Relaxed structures: amorphous Zn56Sn33Al11 oxide

A learned potential made each cell by melting and quenching, and DFT then relaxed it at 0 K.

A cell of the glass, with its volume free (Al4O57Sn14Zn23), relaxed in r2SCAN+rVV10:
98
Lattice="10.589 0 0 0 10.589 0 0 0 10.589" pbc="T T T"
Zn 3.01 4.929 0.022
O 9.026 7.063 0.252
Zn 6.534 2.385 0.365
Zn 6.006 5.05 0.355
Sn 10.345 5.53 0.431
O 1.632 6.194 0.377
O 0.618 2.976 0.757
O 6.498 0.535 0.86
Zn 2.267 7.932 0.866
Zn 5.183 9.734 1.134
Sn 2.303 2.028 1.275
O 9.114 4.194 1.317
Sn 10.491 9.992 1.281
O 3.449 3.663 1.477
Sn 7.615 7.799 1.603
O 6.413 3.689 1.793
O 1.764 0.181 1.915
O 8.62 9.467 1.931
O 6.309 6.283 2.086
Zn 7.826 0.667 2.323
O 9.808 1.259 2.336
Al 10.378 3.209 2.472
O 3.334 8.143 2.542
O 0.511 5.161 2.599
O 0.609 8.517 2.565
Sn 7.845 4.774 2.835
O 5.999 8.911 2.767
Zn 2.36 4.869 2.87
O 8.681 6.669 2.984
O 1.563 2.76 3.187
Zn 5.029 3.855 3.151
O 4.001 5.494 3.544
Zn 0.048 6.792 3.648
Sn 4.881 7.275 3.567
Sn 2.186 9.441 3.575
O 9.165 3.469 3.788
O 3.699 0.232 3.903
O 7.162 1.377 3.96
Zn 5.687 0.087 4.149
Zn 9.801 0.519 4.131
O 6.846 4.133 4.477
Zn 8.162 7.916 4.548
O 4.248 2.848 4.568
Sn 2.6 1.818 4.659
O 1.154 0.335 4.784
O 6.496 7.036 4.889
O 8.893 9.601 4.911
Al 8.045 2.632 5.002
O 1.508 8.285 5.068
O 4.118 8.095 5.341
O 9.666 6.913 5.39
O 9.462 1.606 5.735
Zn 6.898 5.471 5.936
O 6.153 10.063 5.896
Zn 10.341 8.723 5.974
Zn 5.32 2.835 6.136
O 1.838 2.366 6.404
O 0.887 5.004 6.435
Zn 5.813 8.182 6.386
Zn 8.047 0.126 6.574
O 7.193 2.416 6.616
Sn 2.634 8.297 6.788
Sn 0.499 0.875 6.875
O 8.425 4.865 7.016
O 5.645 4.524 7.112
Sn 10.03 6.128 7.239
O 4.465 1.499 7.275
Al 5.412 0.062 7.406
O 9.794 10.064 7.417
O 0.817 7.691 7.531
O 1.974 10.162 7.53
Sn 1.229 3.772 7.873
O 4.359 9.324 7.923
O 3.412 6.938 8.029
O 6.31 7.247 8.005
Zn 4.285 5.242 8.149
O 8.988 7.539 8.242
Sn 7.257 3.722 8.3
O 6.9 10.52 8.269
O 0.373 2.101 8.481
O 2.92 3.962 8.861
Zn 10.381 8.832 8.876
Zn 4.067 2.302 8.952
O 10.516 4.949 9.051
Al 7.68 7.025 9.251
Sn 4.835 7.829 9.261
Zn 2.54 10.165 9.433
O 8.082 2.416 9.628
O 5.591 3.317 9.557
O 7.426 5.309 9.615
Zn 7.767 0.239 9.835
Zn 9.909 2.165 10.108
O 4.554 6.018 10.158
O 9.615 0.185 10.26
O 3.134 1.231 10.253
O 6.682 8.131 10.391
O 1.047 9.103 10.366
O 3.843 8.981 10.58

A cell of the glass, with its volume free (Al4O58Sn14Zn24), relaxed in r2SCAN+rVV10:
100
Lattice="10.6259 0 0 0 10.6259 0 0 0 10.6259" pbc="T T T"
O 5.477 2.207 0.209
O 2.871 3.522 0.335
O 3.772 7.991 0.337
Sn 0.615 0.634 0.424
O 5.434 5.337 0.43
O 6.553 8.031 0.36
Zn 3.56 1.695 0.471
O 9.179 7.405 0.485
Sn 0.919 3.743 0.896
O 9.861 4.889 1.065
Al 8.083 0.902 1.185
Zn 5.225 9.283 1.21
O 1.694 9.749 1.223
O 1.164 6.995 1.25
Zn 7.49 6.881 1.544
O 9.616 0.282 1.678
O 7.625 2.481 1.878
O 6.757 0.048 2.035
O 1.168 2.022 1.951
Zn 8.506 4.174 2.176
Zn 5.002 5.134 2.248
Zn 10.089 7.835 2.173
O 3.844 1.089 2.347
Sn 5.741 1.815 2.525
O 1.821 4.43 2.698
O 6.935 5.359 2.716
Sn 2.055 6.458 2.982
O 4.653 3.457 3.124
Zn 1.789 9.801 3.087
O 5.427 8.842 3.193
O 8.298 7.532 3.269
Sn 2.545 2.475 3.473
O 3.97 6.172 3.461
Zn 10.047 0.361 3.57
O 10.539 9.114 3.56
Zn 7.257 9.239 3.552
O 2.607 8.295 3.768
O 9.039 4.402 4.071
O 0.382 6.652 4.052
O 1.466 0.748 4.179
O 6.392 1.818 4.506
Sn 7.65 5.945 4.566
Sn 4.381 7.918 4.578
O 9.374 1.507 4.914
Zn 8.045 2.876 4.861
Al 10.014 8.053 4.929
O 3.679 1.999 5.148
O 1.219 3.326 5.083
Zn 5.221 3.516 5.057
Zn 10.607 5.039 5.06
O 8.464 9.339 5.101
O 6.023 6.922 5.42
Zn 2.764 0.24 5.524
O 7.076 4.354 5.845
O 9.065 6.682 5.777
Zn 5.327 0.965 5.938
O 4.308 9.764 5.953
Sn 0.178 1.934 6.204
O 3.424 7.122 6.178
Zn 2.468 4.285 6.309
O 4.321 4.428 6.431
O 0.2 8.512 6.518
O 0.916 5.553 6.819
Sn 8.306 9.948 6.931
O 1.583 0.739 6.988
Sn 4.986 6.176 7.089
Zn 1.777 7.317 7.249
O 6.646 0.28 7.335
O 9.847 3.299 7.367
O 9.647 0.652 7.546
Zn 7.856 4.548 7.709
Zn 9.614 7.142 7.652
O 4.437 1.158 7.905
Zn 0.618 9.882 7.936
O 1.879 3.469 8.002
O 5.406 8.002 8.116
Sn 4.311 9.658 8.075
Al 0.319 4.504 8.173
O 8.375 8.522 8.245
Zn 2.625 1.785 8.354
O 2.474 8.967 8.437
O 6.308 5.543 8.524
O 9.381 5.467 8.712
O 7.256 2.853 8.814
O 3.682 6.129 8.759
Zn 9.114 2.035 8.933
Sn 6.18 1.119 9.223
O 0.602 7.288 9.213
Zn 2.899 4.594 9.43
O 0.916 4.913 9.845
O 0.027 9.769 9.81
Sn 5.216 6.971 9.916
O 5.107 10.178 9.897
O 2.31 0.838 9.955
Zn 6.134 3.972 9.99
O 7.955 0.471 10.09
Zn 8.724 9.033 10.07
Al 10.224 6.13 10.307
O 10.375 2.338 10.361
Sn 1.846 8.361 10.395

A cell of the glass, with its volume free (Al6O58Sn13Zn23), relaxed in r2SCAN+rVV10:
100
Lattice="10.6125 0 0 0 10.6125 0 0 0 10.6125" pbc="T T T"
O 1.346 0.964 0.187
O 3.189 9.264 0.185
Sn 8.938 5.057 0.56
Sn 6.046 2.935 0.653
O 6.648 8.969 0.783
Sn 1.187 9.537 0.775
Sn 3.558 7.258 0.861
Zn 5.135 10.152 0.908
Zn 3.198 1.392 1.086
Sn 0.578 2.768 1.113
O 9.781 9.486 1.089
O 8.595 6.881 1.275
Zn 8.024 10.364 1.387
O 1.52 7.451 1.462
O 7.475 4.047 1.566
O 6.635 1.161 1.691
O 0.216 4.814 1.661
Zn 6.851 7.631 2.133
O 4.749 2.961 2.223
O 3.049 5.411 2.152
O 4.145 0.235 2.406
O 10.053 1.768 2.441
O 2.117 2.435 2.398
O 4.43 7.957 2.488
Zn 9.579 8.175 2.548
O 1.485 9.96 2.707
O 7.994 9.221 3.042
Sn 1.354 6.131 3.145
O 6.19 6.225 3.156
Sn 3.3 3.775 3.437
Zn 3.187 9.293 3.378
Zn 0.931 0.993 3.487
Sn 5.416 1.398 3.466
Zn 7.058 4.622 3.503
Zn 8.808 2.522 3.647
O 10.437 7.167 3.876
Al 4.631 6.707 3.957
O 6.728 2.726 4.22
O 2.765 7.143 4.262
O 8.831 4.316 4.36
O 1.651 4.476 4.417
Al 7.775 10.058 4.516
O 4.489 4.937 4.593
O 6.121 0.016 4.764
O 3.88 2.159 4.753
O 8.737 0.896 4.936
O 1.121 1.436 5.331
O 5.258 7.695 5.269
O 3.122 9.797 5.271
Zn 9.731 7.605 5.584
O 8.147 8.817 5.694
Zn 7.194 1.951 5.94
Zn 2.433 7.972 5.922
Al 8.966 4.637 6.059
Zn 5.016 9.412 6.131
Sn 2.869 0.961 6.227
Zn 10.144 1.017 6.303
Zn 4.739 4.211 6.309
Zn 6.756 7.082 6.307
Zn 1.614 4.025 6.372
O 8.56 6.304 6.522
O 10.502 4.548 6.921
O 0.66 7.671 6.907
O 7.937 3.476 6.951
O 4.491 0.42 7.317
O 5.642 5.765 7.344
O 9.939 9.933 7.294
O 7.192 0.809 7.52
Sn 8.012 9.609 7.548
O 2.352 2.485 7.569
O 3.141 4.918 7.604
O 3.341 8.196 7.638
O 6.246 8.582 7.683
O 5.188 2.951 7.782
Zn 10.322 6.167 7.93
Al 0.74 9.137 7.948
O 1.906 10.473 7.869
O 10.083 1.816 8.078
Sn 4.115 6.576 8.375
Al 5.663 1.208 8.54
Zn 6.319 4.528 8.617
Sn 8.644 2.886 8.78
Zn 3.612 9.784 8.829
Zn 1.149 1.444 8.885
Sn 3.508 3.432 9.06
O 8.135 8.712 9.297
O 8.019 4.747 9.363
O 5.5 10.262 9.536
O 6.967 2.109 9.644
O 0.635 8.737 9.618
Al 6.354 8.658 9.617
O 10.214 6.112 9.823
O 2.842 6.27 9.916
O 5.162 7.351 9.956
O 4.307 1.832 10.112
O 1.818 3.569 10.201
O 5.025 4.384 10.153
Zn 9.523 7.95 10.344
O 9.632 3.16 10.547
Zn 1.262 5.495 10.59

A cell of the glass, with its volume free (Al4O57Sn14Zn23), relaxed in r2SCAN+rVV10:
98
Lattice="10.6647 0 0 0 10.6647 0 0 0 10.6647" pbc="T T T"
O 6.122 10.596 0.006
O 7.086 8.149 0.061
Sn 5.748 1.912 0.426
Sn 0.373 8.247 0.356
Sn 1.326 0.983 0.458
O 9.372 4.706 0.535
Al 2.944 6.691 0.701
O 3.281 0.379 0.804
Al 8.982 3.001 0.751
O 4.5 3.385 0.789
Sn 8.344 6.483 0.751
O 4.622 7.139 1.098
Zn 0.744 4.497 1.191
Zn 6.999 9.572 1.453
O 1.949 7.985 1.626
O 9.578 8.082 1.711
O 1.614 2.59 1.756
O 2.463 5.391 1.818
Zn 3.312 3.688 2.243
O 0.635 10.561 2.193
O 7.141 6.418 2.342
Zn 4.394 10.54 2.349
O 5.769 1.328 2.421
O 8.969 2.663 2.45
Al 5.583 7.202 2.529
O 10.573 5.385 2.79
O 5.525 8.958 2.826
Zn 2.112 9.265 2.99
O 7.918 10.256 2.981
Zn 9.71 9.582 3.106
Zn 1.45 1.375 3.253
Zn 7.74 1.491 3.293
Zn 1.433 6.298 3.3
Zn 9.362 4.2 3.497
O 4.639 6.261 3.653
O 3.07 0.064 3.758
O 3.888 3.426 4.146
Zn 5.141 1.956 4.234
O 6.815 3.279 4.294
Zn 5.57 4.686 4.3
O 2.119 7.799 4.382
Zn 6.369 9.761 4.383
O 1.474 1.877 5.033
O 10.212 9.82 5.013
O 2.065 5.213 5.183
Sn 3.559 6.656 5.321
O 5.859 0.632 5.426
O 8.549 1.397 5.367
O 9.303 3.977 5.403
Zn 2.799 0.384 5.642
O 7.518 8.736 5.58
Al 7.833 3.03 5.715
Zn 0.845 8.545 5.715
O 4.722 8.321 5.825
Zn 10.404 2.012 5.908
Sn 2.667 3.395 5.929
Zn 0.093 5.136 6.056
O 5.321 5.698 6.063
O 10.365 7.085 6.126
O 3.804 1.85 6.441
Sn 6.543 7.232 6.447
Sn 8.768 10.232 6.416
O 0.852 3.308 6.926
O 2.087 9.699 6.883
O 6.784 3.066 7.123
O 2.785 7.073 7.213
O 7.909 6.036 7.323
Sn 5.568 1.4 7.363
O 10.061 0.762 7.523
Sn 3.831 8.763 7.626
O 3.238 4.282 7.684
O 7.331 0.328 7.905
Sn 9.555 7.004 7.945
O 8.89 8.898 7.983
O 0.234 5.481 8.109
O 4.529 10.513 8.128
O 5.937 7.97 8.199
Zn 1.025 10.658 8.241
O 9.115 3.341 8.404
Zn 7.45 4.388 8.521
Sn 2.182 5.731 8.621
Zn 8.484 1.583 8.862
Sn 0.372 3.14 8.87
Zn 7.225 9.4 9.124
O 1.745 1.585 9.177
O 5.113 2.232 9.169
Zn 3.75 3.583 9.588
O 3.867 8.384 9.616
O 3.856 5.721 9.845
O 9.594 7.221 9.944
O 1.651 4.184 9.993
O 6.946 5.58 10.007
Sn 5.477 6.974 9.951
O 1.624 6.953 10.116
O 0.708 9.942 10.072
Zn 4.244 10.238 10.059
O 10.24 2.058 10.556
O 7.594 2.384 10.561

A cell of the glass, with its volume free (Al4O57Sn14Zn23), relaxed in r2SCAN+rVV10:
98
Lattice="10.7389 0 0 0 10.7389 0 0 0 10.7389" pbc="T T T"
O 7.515 4.772 0.104
O 4.476 5.036 0.37
O 2.422 10.505 0.425
O 10.264 5.031 0.535
O 0.121 2.112 0.594
Sn 4.308 9.455 0.598
Zn 9.177 0.865 0.932
Zn 5.784 1.967 0.933
Sn 2.235 1.713 1.032
O 8.86 7.229 1.038
Zn 7.191 8.246 1.275
Zn 0.965 9.533 1.303
O 1.988 3.732 1.54
Al 8.031 5.696 1.495
Al 4.661 6.266 1.593
O 3.889 7.847 1.696
O 7.466 1.684 1.916
O 0.738 7.615 1.856
O 4.125 2.05 2.029
Sn 10.737 3.771 1.981
O 6.415 6.313 2.037
O 10.084 10.272 2.057
Zn 9.646 8.46 2.619
O 4.801 10.225 2.616
O 8.72 4.611 2.747
O 1.879 0.845 2.872
Zn 3.466 3.733 2.898
O 3.784 5.579 2.979
Zn 1.874 6.515 3.012
O 7.521 9.118 2.954
Zn 6.807 0.154 3.112
O 10.04 2.389 3.264
O 0.574 5.063 3.508
Zn 0.024 0.589 3.62
Sn 8.06 2.842 3.656
Zn 4.032 8.594 3.676
Sn 3.704 0.839 3.822
O 6.204 3.64 3.875
Zn 5.681 5.537 3.922
O 8.983 7.176 3.915
O 5.448 7.451 4.383
O 7.989 1.043 4.5
O 2.463 7.602 4.46
O 3.367 2.736 4.573
Sn 9.75 5.513 4.674
Sn 7.297 8.027 4.685
O 0.101 9.871 4.851
O 5.408 1.082 5.025
O 3.353 10.035 5.091
O 8.705 3.969 5.417
Sn 5.102 3.09 5.589
Zn 3.546 6.535 5.606
Zn 1.627 8.977 5.59
O 4.911 5.096 5.744
O 7.5 9.553 5.866
Zn 9.516 9.939 6.131
O 7.583 6.8 6.245
Sn 7.051 0.703 6.314
O 10.384 6.245 6.346
O 6.798 2.677 6.672
Zn 4.212 9.759 6.904
Al 8.135 3.725 7.147
O 2.356 5.854 7.051
Zn 5.917 6.281 7.085
O 4.483 7.816 7.052
O 8.807 0.792 7.257
O 4.175 2.779 7.367
Zn 9.066 7.291 7.464
O 1.789 8.553 7.534
Zn 2.98 4.157 7.647
Zn 0.501 5.411 7.835
O 5.787 0.137 7.859
O 9.499 9.072 7.875
O 3.106 0.232 8.067
O 7.178 4.927 8.112
O 9.433 3.417 8.281
Sn 3.112 7.147 8.456
O 4.561 5.623 8.553
Al 9.416 10.619 8.666
O 1.394 3.958 8.755
O 0.306 0.563 8.884
Sn 4.422 1.494 8.9
O 9.884 6.373 9.025
Zn 0.254 2.467 9.065
Sn 1.73 9.881 9.055
Zn 9.033 4.703 9.633
Zn 6.671 10.214 9.573
Sn 5.89 4.648 9.686
O 3.409 8.733 9.657
O 5.84 2.687 9.809
O 1.934 6.35 9.988
O 8.402 0.097 10.071
O 3.028 2.419 10.084
O 0.381 8.913 10.23
Zn 2.544 4.487 10.413
O 5.11 0.395 10.544
O 6.056 8.66 10.62
Sn 0.079 6.974 10.718

A cell of the glass, with its volume free (Al6O58Sn13Zn23), relaxed in r2SCAN+rVV10:
100
Lattice="10.613 0 0 0 10.613 0 0 0 10.613" pbc="T T T"
O 5.887 9.145 0.338
O 6.154 1.49 0.516
O 1.132 6.136 0.49
O 0.753 8.87 0.54
Zn 1.608 3.017 0.646
Zn 10.577 10.593 0.562
O 8.651 10.064 0.768
Al 4.404 1.318 0.924
O 8.038 3.824 0.932
Zn 2.675 9.203 0.935
O 6.739 6.206 1.224
O 9.399 6.132 1.369
Zn 9.554 2.783 1.569
Zn 5.239 4.746 1.599
O 3.472 0.099 1.821
Zn 6.548 8.007 1.753
Sn 0.33 7.42 1.934
O 4.407 2.679 2.077
O 10.223 1.09 2.165
Al 8.012 5.172 2.208
O 2.36 7.808 2.364
O 1.563 3.62 2.475
Sn 8.753 10.488 2.847
O 3.876 5.289 2.897
O 6.556 4.322 3.03
O 6.995 9.522 2.999
O 9.677 8.69 3.109
Zn 6.077 2.47 3.208
O 9.3 3.97 3.179
O 7.741 1.621 3.252
Al 3.525 6.966 3.342
O 5.177 7.609 3.358
Sn 3.224 3.374 3.588
O 7.823 6.403 3.586
Zn 2.732 10.586 3.631
Zn 0.478 4.645 3.771
O 0.193 6.572 3.977
Zn 6.017 5.832 4.084
Al 5.889 8.991 4.231
O 2.463 1.705 4.472
Sn 8.936 2.539 4.599
Sn 8.91 7.505 4.716
O 9.532 0.587 4.847
O 4.905 2.812 4.823
O 4.507 9.907 4.791
O 1.776 9.515 4.939
O 3.139 7.028 5.075
O 2.418 4.409 5.156
Zn 1.11 7.659 5.388
O 10.461 3.632 5.527
O 7.015 8.336 5.478
Zn 4.716 1.087 5.768
Zn 1.567 2.594 5.896
O 5.288 5.522 5.871
O 6.647 0.839 6.014
O 7.842 3.492 6.017
O 10 8.521 6.024
Al 3.459 5.561 6.051
Zn 5.876 3.675 6.293
Sn 3.197 9.066 6.28
O 8.58 6.312 6.462
Sn 9.981 10.441 6.702
Zn 6.257 6.917 6.806
Zn 6.734 9.767 6.928
Sn 9.298 4.536 7.035
O 3.476 0.3 7.106
O 4.808 8.308 7.198
O 9.622 1.779 7.292
O 1.971 7.742 7.257
Zn 7.563 1.698 7.436
O 3.359 4.85 7.637
O 1.803 2.459 7.802
O 8.494 9.739 7.89
Zn 8.644 7.778 8.049
O 0.821 10.187 8.045
O 6.041 2.973 8.132
O 0.341 4.88 8.142
Al 1.915 4.144 8.319
O 6.752 7.369 8.629
O 5.943 10.326 8.654
Sn 2.417 0.686 8.78
O 8.397 4.597 8.901
Zn 0.991 8.31 8.867
Zn 10.201 2.073 9.124
Zn 4.293 3.416 9.058
O 10.002 7.238 9.219
Sn 4.906 8.645 9.211
O 8.184 1.598 9.433
O 3.043 9.444 9.584
O 3.745 1.676 9.937
Sn 7.082 3.206 9.96
O 2.571 4.126 9.959
Zn 6.249 6.158 9.991
Sn 10.037 5.456 10.129
O 4.375 6.954 10.132
O 1.049 1.252 10.219
Sn 7.151 10.583 10.228
O 5.473 4.352 10.329
O 10.436 3.506 10.505
Zn 2.869 5.988 10.473
